Relaxed point defects in Sc3Hf6Co8 (I4/mmm)

Each is one defect in a periodic cell, named by the atoms that it adds and removes. Nearby atoms may have rearranged, and its site needn't be the most stable one. Unless it was free, the lattice is the bulk crystal's, which may come from another functional.

One Sc vacancy (Co72Hf54Sc26, net moment 61.3 μB), relaxed in r2SCAN:
152
Lattice="9.5047 0 0 0 9.5047 0 -14.257 -14.257 27.8518" pbc="T T T"
Sc 0 0 0.008
Sc 3.168 0 0.001
Sc 6.337 0 0.001
Sc 0 3.168 0.001
Sc 3.168 3.168 0.001
Sc 6.337 3.168 0.001
Sc 0 6.337 0.001
Sc 3.168 6.337 0.001
Sc 6.337 6.337 0.001
Co 1.583 1.583 1.666
Co 4.752 1.584 1.664
Co 7.922 1.583 1.666
Co 1.584 4.752 1.664
Co 4.752 4.752 1.665
Co 7.921 4.752 1.664
Co 1.583 7.922 1.666
Co 4.752 7.921 1.664
Co 7.922 7.922 1.666
Hf 0 0 3.17
Hf 3.167 0 3.151
Hf 6.337 0 3.151
Hf 0 3.167 3.151
Hf 3.167 3.167 3.151
Hf 6.337 3.167 3.151
Hf 0 6.337 3.151
Hf 3.167 6.337 3.151
Hf 6.337 6.337 3.151
Co -1.58 -1.58 4.775
Co 1.58 -1.58 4.775
Co 4.752 -1.583 4.77
Co -1.58 1.58 4.775
Co 1.58 1.58 4.775
Co 4.752 1.583 4.77
Co -1.583 4.752 4.77
Co 1.583 4.752 4.77
Co 4.752 4.752 4.769
Hf -3.166 -3.166 6.328
Hf 0 -3.165 6.328
Hf 3.166 -3.166 6.328
Hf -3.165 0 6.328
Hf 3.165 0 6.328
Hf -3.166 3.166 6.328
Hf 0 3.165 6.328
Hf 3.166 3.166 6.328
Hf 0 0 6.389
Co -1.576 -1.576 7.915
Co 1.576 -1.576 7.915
Co 4.752 -1.584 7.893
Co -1.576 1.576 7.915
Co 1.576 1.576 7.915
Co 4.752 1.584 7.893
Co -1.584 4.752 7.893
Co 1.584 4.752 7.893
Co 4.752 4.752 7.885
Hf -3.171 -3.171 9.499
Hf 0 -3.165 9.494
Hf 3.171 -3.171 9.499
Hf -3.165 0 9.494
Hf 3.165 0 9.494
Hf -3.171 3.171 9.499
Hf 0 3.165 9.494
Hf 3.171 3.171 9.499
Hf 0 0 9.694
Co -4.752 -4.752 11.021
Co -1.564 -4.752 11.04
Co 1.564 -4.752 11.04
Co -1.661 -1.661 10.963
Co 1.661 -1.661 10.963
Co -4.752 -1.564 11.04
Co -4.752 1.564 11.04
Co -1.661 1.661 10.963
Co 1.661 1.661 10.963
Sc -6.331 -6.331 12.615
Sc -3.174 -6.331 12.615
Sc -6.331 -3.174 12.615
Sc -3.174 -3.174 12.615
Sc 0 -3.037 12.577
Sc -3.037 0 12.577
Sc 3.037 0 12.577
Sc 0 3.037 12.577
Sc -4.752 -4.752 15.234
Sc -1.576 -4.752 15.202
Sc 1.576 -4.752 15.202
Sc -4.752 -1.576 15.202
Sc -4.752 1.576 15.202
Sc -1.586 -1.586 15.254
Sc 1.586 -1.586 15.254
Sc -1.586 1.586 15.254
Sc 1.586 1.586 15.254
Co -6.34 -6.34 16.815
Co -3.165 -6.34 16.815
Co 0 -6.343 16.815
Co -6.34 -3.165 16.815
Co -3.165 -3.165 16.815
Co 0 -3.162 16.815
Co -6.343 0 16.815
Co -3.162 0 16.815
Co 0 0 16.838
Hf -4.752 -7.921 18.339
Hf -7.921 -4.752 18.339
Hf -4.752 -4.752 18.347
Hf -1.584 -4.752 18.339
Hf -4.752 -1.584 18.339
Hf -7.92 -7.92 18.355
Hf -1.584 -7.92 18.355
Hf -7.92 -1.584 18.355
Hf -1.584 -1.584 18.355
Co -6.334 -9.505 19.944
Co -3.171 -9.505 19.944
Co -9.505 -6.334 19.944
Co -6.335 -6.335 19.941
Co -3.169 -6.335 19.941
Co -9.505 -3.171 19.944
Co -6.335 -3.169 19.941
Co -3.169 -3.169 19.941
Co -9.505 -9.505 19.95
Hf -7.92 -7.92 21.526
Hf -4.752 -7.921 21.52
Hf -1.584 -7.92 21.526
Hf -7.921 -4.752 21.52
Hf -4.752 -4.752 21.523
Hf -1.584 -4.752 21.52
Hf -7.92 -1.584 21.526
Hf -4.752 -1.584 21.52
Hf -1.584 -1.584 21.526
Co -9.505 -9.505 23.084
Co -6.336 -9.505 23.083
Co -3.169 -9.505 23.083
Co -9.505 -6.336 23.083
Co -6.336 -6.336 23.083
Co -3.169 -6.336 23.083
Co -9.505 -3.169 23.083
Co -6.336 -3.169 23.083
Co -3.169 -3.169 23.083
Hf -11.089 -11.089 24.704
Hf -7.92 -11.089 24.704
Hf -4.752 -11.089 24.702
Hf -11.089 -7.92 24.704
Hf -7.92 -7.92 24.704
Hf -4.752 -7.92 24.702
Hf -11.089 -4.752 24.702
Hf -7.92 -4.752 24.702
Hf -4.752 -4.752 24.704
Co -12.673 -12.673 26.192
Co -9.505 -12.673 26.192
Co -6.336 -12.673 26.192
Co -12.673 -9.505 26.192
Co -9.505 -9.505 26.193
Co -6.336 -9.505 26.192
Co -12.673 -6.336 26.192
Co -9.505 -6.336 26.192
Co -6.336 -6.336 26.192
